Relaxed surfaces of Mo3O16Mn2MgBeGa4 (P3m1)

Miller indices refer to the conventional cell with roughly a = 5.8 Å, c = 9.8 Å. A slab's termination, or an adsorbate's site, needn't be the most stable one. Unless it was free, the lattice is the bulk crystal's, which may come from another functional.

A (0001) slab (2 Be, 8 Ga, 2 Mg, 4 Mn, 6 Mo and 32 O atoms, net moment 0.5 μB), relaxed in r2SCAN with the first 27 atoms held:
54
Lattice="5.803 0 0 -2.9015 5.0255 0 0 0 33.3864" pbc="T T F"
Mg 2.901 1.675 12.389
Be 0 3.35 12.607
O -1.303 2.598 13.258
O 1.303 2.598 13.258
O 0 4.855 13.258
O 0 0 13.58
Ga 0 1.711 14.533
Ga -1.42 4.17 14.533
Ga 1.42 4.17 14.533
O 0 3.35 15.496
O 1.393 0.804 15.666
O 4.41 0.804 15.666
O 2.901 3.417 15.666
Ga 2.901 1.675 16.277
Mn 0 0 17.109
O 0 1.731 18.196
O 2.901 1.675 18.219
O -1.402 4.16 18.196
O 1.402 4.16 18.196
Mo -1.273 2.615 19.375
Mo 1.273 2.615 19.375
Mo 0 4.821 19.375
O 1.564 0.903 20.473
O 4.239 0.903 20.473
O 2.901 3.219 20.473
O 0 3.35 20.816
Mn 0 0 21.412
Mn 0 0 7.59
O 0 1.765 8.29
O -1.373 4.143 8.29
O 1.373 4.143 8.29
O 2.901 1.675 8.57
Mo -1.291 2.605 9.552
Mo 1.291 2.605 9.552
Mo 0 4.841 9.552
O 1.541 0.89 10.651
O 4.262 0.89 10.651
O 2.901 3.247 10.651
O 0 3.35 10.987
Mn 0 0 11.61
Mg 2.901 1.675 22.281
Be 0 3.35 22.477
O -1.304 2.597 23.065
O 1.304 2.597 23.065
O 0 4.856 23.065
O 0 0 23.334
Ga 0 1.688 24.406
Ga -1.439 4.181 24.406
Ga 1.439 4.181 24.406
O 0 3.35 25.31
O 1.387 0.801 25.408
O 4.416 0.801 25.408
O 2.901 3.424 25.408
Ga 2.901 1.675 25.597

A (11-20) slab (4 Be, 16 Ga, 4 Mg, 8 Mn, 12 Mo and 64 O atoms), relaxed in r2SCAN:
108
Lattice="9.8192 0 0 0 10.0511 0 0 0 26.4129" pbc="T T F"
O 1.189 8.968 7.243
O 6.027 4.265 7.333
O 9.286 5.866 7.25
O 3.835 7.154 7.562
Ga 5.022 5.682 7.705
Mo 0.088 7.664 7.737
Mn 2.019 0.09 8.713
O 8.556 8.48 8.726
O 6.263 1.616 8.837
Ga 6.719 3.405 8.793
Be 3.005 6.532 8.839
O 3.992 9.935 8.816
Mn 7.446 0.083 8.915
O 3.609 5.035 8.905
O 1.391 6.701 8.887
O 1.27 1.947 8.976
O 8.617 3.548 9.016
O 5.927 6.738 8.985
Ga 4.744 8.252 8.957
Mo 9.645 5.317 9.053
Mg 2.698 3.355 9.213
Ga 4.981 0.872 10.144
O 1.108 4.268 10.117
O 8.399 6.024 10.235
O 3.603 7.307 10.209
Mo 9.785 7.524 10.181
O 6.089 9.196 10.182
O 8.678 0.889 10.281
Mo 0.015 2.41 10.383
O 6.06 4.213 10.386
Ga 4.979 5.864 10.415
O 1.101 9.213 10.388
O 3.741 2.364 10.459
O 3.683 0.112 11.733
Mo 0.015 0.244 11.743
Be 3.056 1.603 11.749
O 5.929 1.596 11.681
O 1.444 1.701 11.736
O 8.737 3.4 11.702
Ga 6.705 8.354 11.718
Ga 5.003 3.25 11.771
O 4 4.954 11.812
Mn 7.517 5.013 11.789
Mn 2.028 5.112 11.812
O 6.078 6.622 11.837
O 1.054 6.879 11.756
Mg 2.79 8.369 11.782
O 8.637 8.426 11.765
O 3.696 2.366 13.05
Mo 9.798 2.435 12.992
Ga 4.96 0.767 13.079
O 8.607 0.919 13.119
O 1.101 9.181 13.079
O 6.108 4.171 13.171
O 6.108 9.197 13.242
O 1.101 4.155 13.334
Ga 4.96 5.792 13.334
O 8.607 5.945 13.294
O 3.696 7.392 13.363
Mo 9.798 7.46 13.421
Mn 2.028 0.086 14.601
O 6.078 1.597 14.576
Mg 2.79 3.343 14.631
O 8.637 3.4 14.647
Ga 5.003 8.275 14.642
O 4 9.98 14.601
Mn 7.517 10.039 14.624
O 1.054 1.853 14.657
Ga 6.705 3.329 14.695
O 3.683 5.138 14.68
Mo 0.015 5.27 14.67
Be 3.056 6.628 14.664
O 5.929 6.622 14.732
O 1.444 6.726 14.677
O 8.737 8.425 14.711
Ga 4.979 0.838 15.998
O 1.101 4.187 16.025
Mo 0.015 7.435 16.03
O 3.741 7.39 15.954
O 6.06 9.239 16.026
O 8.678 5.915 16.132
O 8.399 0.998 16.178
O 3.603 2.282 16.204
Mo 9.785 2.498 16.232
O 6.089 4.17 16.231
Ga 4.981 5.898 16.269
O 1.108 9.294 16.296
Mg 2.698 8.38 17.2
Mo 9.645 0.292 17.36
O 5.927 1.713 17.427
O 1.27 6.973 17.436
O 8.617 8.573 17.397
O 3.609 0.009 17.508
O 1.391 1.675 17.525
Ga 4.744 3.227 17.456
Mn 7.446 5.108 17.498
Be 3.005 1.507 17.574
O 3.992 4.909 17.597
O 6.263 6.642 17.576
Ga 6.719 8.43 17.62
O 8.556 3.454 17.687
Mn 2.019 5.115 17.699
Ga 5.022 0.656 18.707
Mo 0.088 2.638 18.676
O 3.835 2.129 18.851
O 6.027 9.291 19.08
O 9.286 0.84 19.163
O 1.189 3.943 19.17

A (0001) slab (2 Be, 8 Ga, 2 Mg, 4 Mn, 6 Mo and 32 O atoms, net moment 0.7 μB), relaxed in r2SCAN with the first 27 atoms held:
54
Lattice="5.803 0 0 -2.9015 5.0255 0 0 0 33.4214" pbc="T T F"
Mn 0 0 12.01
O 0 1.731 13.097
O 2.901 1.675 13.119
O -1.402 4.16 13.097
O 1.402 4.16 13.097
Mo -1.273 2.615 14.276
Mo 1.273 2.615 14.276
Mo 0 4.821 14.276
O 1.564 0.903 15.374
O 4.239 0.903 15.374
O 2.901 3.219 15.374
O 0 3.35 15.717
Mn 0 0 16.312
Mg 2.901 1.675 17.109
Be 0 3.35 17.327
O -1.303 2.598 17.978
O 1.303 2.598 17.978
O 0 4.855 17.978
O 0 0 18.3
Ga 0 1.711 19.253
Ga -1.42 4.17 19.253
Ga 1.42 4.17 19.253
O 0 3.35 20.216
O 1.393 0.804 20.386
O 4.41 0.804 20.386
O 2.901 3.417 20.386
Ga 2.901 1.675 20.997
Be 0 3.35 7.578
Mg 2.901 1.675 7.843
O -1.28 2.611 8.003
O 1.28 2.611 8.003
O 0 4.828 8.003
O 0 0 8.456
Ga 0 1.659 9.383
Ga -1.465 4.196 9.383
Ga 1.465 4.196 9.383
O 0 3.35 10.235
O 1.438 0.83 10.482
O 4.365 0.83 10.482
O 2.901 3.365 10.482
Ga 2.901 1.675 11.25
Mn 0 0 21.818
O 0 1.719 22.875
O 2.901 1.675 22.902
O -1.413 4.166 22.875
O 1.413 4.166 22.875
Mo -1.272 2.616 24.064
Mo 1.272 2.616 24.064
Mo 0 4.819 24.064
O 1.539 0.889 25.096
O 4.264 0.889 25.096
O 2.901 3.248 25.096
O 0 3.35 25.494
Mn 0 0 25.835

A (01-13) slab (4 Be, 16 Ga, 4 Mg, 8 Mn, 12 Mo and 64 O atoms, net moment 1.7 μB), relaxed in r2SCAN with the first 48 atoms held:
108
Lattice="5.803 0 0 -2.9015 17.9922 0 0 0 27.1052" pbc="T T F"
O 2.901 2.188 11.239
O 0 6.372 11.266
O -1.393 11.081 11.459
O 1.393 11.081 11.459
Mo 2.901 0.17 11.644
O 0 2.111 11.598
O 2.901 15.896 11.575
O 0 15.955 11.587
Ga 0 9.703 11.914
O -1.303 8.264 12.498
O 1.303 8.264 12.498
Mn 2.901 5.321 12.569
Be 0 7.278 12.632
Mo 1.628 2.018 12.848
Mo 4.175 2.018 12.848
O 0 13.103 12.775
O 1.337 4.052 12.862
O 4.466 4.052 12.862
O 1.499 0.08 12.992
O 4.304 0.08 12.992
O 2.901 13.066 12.954
Ga 0 14.896 13.214
Ga -1.481 11.853 13.314
Ga 1.481 11.853 13.314
Mn 2.901 16.754 13.431
O 0 10.616 13.646
Mg 2.901 8.563 13.729
O 0 6.399 13.982
O 2.901 10.584 14.009
O -1.508 15.292 14.201
O 1.508 15.292 14.201
O 2.901 2.115 14.318
O 0 2.174 14.33
O 2.901 6.322 14.34
Mo 0 4.381 14.387
Ga 2.901 13.914 14.656
O -1.598 12.475 15.24
O 1.598 12.475 15.24
Mn 0 9.532 15.311
Be 2.901 11.489 15.375
O 2.901 17.314 15.518
Mo 1.273 6.229 15.59
Mo 4.53 6.229 15.59
O 1.564 8.263 15.604
O 4.239 8.263 15.604
O 1.402 4.291 15.735
O 4.401 4.291 15.735
O 0 17.277 15.697
O 0 4.523 7.3
O 2.901 4.395 7.418
Ga 1.415 3.343 7.936
Ga 4.387 3.343 7.936
O -0.001 2.071 8.011
Ga 0 6.119 8.144
O 2.901 2.021 8.503
O 2.901 15.682 8.5
Mg 2.902 0.047 8.696
O 1.518 6.782 8.72
O 4.285 6.782 8.72
O 0 16.001 8.882
Ga 2.902 5.536 9.116
Mo 2.901 13.709 9.202
Mn 0 1.161 9.804
O 1.587 3.989 9.755
O 4.216 3.989 9.755
Be 2.901 3.055 9.916
O 2.901 8.972 10.132
Mo -1.626 15.715 10.095
Mo 1.625 15.715 10.095
O -1.385 17.832 10.122
O 1.385 17.832 10.122
O 0 8.88 10.186
Ga 2.901 10.857 10.175
O -1.314 13.746 10.238
O 1.313 13.746 10.237
Ga 1.475 7.735 10.523
Ga 4.328 7.735 10.524
Mn 0 12.372 10.813
O 2.901 6.384 10.889
Mg 0 4.38 11.079
Ga 0.118 1.129 16.036
Ga 1.413 16.059 16.044
Ga -1.444 16.052 16.068
Mn 2.929 2.964 16.212
O 2.864 14.833 16.331
Mg 0.001 12.839 16.388
O 0.067 14.817 16.7
O 4.383 1.637 16.891
O 2.9 6.443 16.928
O 2.952 10.664 16.919
O 1.667 1.49 16.979
O 0 6.352 17.107
Mo 2.901 8.478 17.104
O 0.136 10.801 17.083
Ga 3.129 0.321 17.222
Be -0.104 15.743 18.018
O 1.002 16.821 18.029
O -1.371 12.749 18.115
O -1.578 15.99 18.202
O -1.438 8.919 18.323
O 1.664 12.879 18.305
Mn 3.155 14.353 18.257
O 1.603 8.904 18.445
Mo 1.653 11.115 18.441
Mn 0.082 7.767 18.462
Mo -1.453 10.997 18.485
O 0.084 10.94 19.606
O 3.003 10.807 19.836

A (10-12) slab (3 Be, 12 Ga, 3 Mg, 6 Mn, 9 Mo and 48 O atoms, net moment 0.4 μB), relaxed in r2SCAN with the first 29 atoms held:
81
Lattice="5.803 0 0 0 14.0513 0 0 0 25.2269" pbc="T T F"
O 0 12.919 10.802
O 2.901 13.266 10.913
O 1.499 5.416 11.308
O 4.304 5.416 11.308
Be 0 11.388 11.388
Ga 0 2.298 11.672
Mo 2.901 6.713 11.69
O 1.564 8.273 11.701
O 4.239 8.273 11.701
O 1.508 1.248 11.844
O 4.295 1.248 11.844
Ga 1.42 13.32 12.192
Ga 4.383 13.32 12.192
Mg 2.901 10.038 12.403
O 1.303 11.305 12.379
O 4.5 11.305 12.379
O 2.901 3.679 13.006
Mn 0 8.282 13.003
O 0 3.655 13.061
Mo 1.628 5.135 13.231
Mo 4.175 5.135 13.231
Mn 2.901 1.681 13.438
O 0 13.407 13.454
O 2.901 13.573 13.53
O 0 6.335 13.594
O 2.901 6.668 13.748
Ga 0 11.561 13.911
O 2.901 9.324 14.314
O 0 9.671 14.425
O 2.901 2.526 7.428
O 1.399 9.14 7.809
O 4.404 9.14 7.809
Be 2.901 1.076 7.966
Mo 0 10.467 8.278
O 1.263 11.952 8.309
O 4.54 11.952 8.309
O 1.382 4.79 8.407
O 4.421 4.79 8.407
Ga 2.901 5.682 8.583
O 1.576 0.869 8.802
O 4.227 0.869 8.802
Ga 1.557 2.932 8.775
Ga 4.246 2.932 8.775
Mg 0 13.501 8.902
Mn 2.901 11.873 9.309
O 2.901 7.243 9.538
O 0 7.326 9.46
Mo 1.28 8.798 9.65
Mo 4.523 8.798 9.65
Mn 0 5.363 9.848
O 0 3.034 9.916
O 2.901 2.922 10.097
O 2.901 9.967 10.137
O 0 10.279 10.27
Ga 2.901 1.046 10.417
O 1.398 1.764 14.786
O 4.405 1.764 14.786
Be 2.901 7.831 14.819
Mo 0 3.152 15.248
Ga 2.901 12.809 15.191
O 1.346 4.682 15.278
O 4.457 4.682 15.278
O 1.418 11.744 15.401
O 4.385 11.744 15.401
Mg 0 6.448 15.626
O 1.561 7.672 15.823
O 4.242 7.672 15.823
Ga 1.442 9.718 15.788
Ga 4.361 9.718 15.788
O 2.901 0.168 16.463
Mo 1.325 1.557 16.634
Mo 4.478 1.557 16.634
Mn 2.901 4.697 16.752
Mn 0 12.088 16.899
O 0 0.117 16.992
O 0 10.125 17
O 2.901 9.581 17.081
O 2.901 2.639 17.227
Ga 2.901 7.712 17.233
O 0 3.006 17.278
O 2.901 6.137 18.008
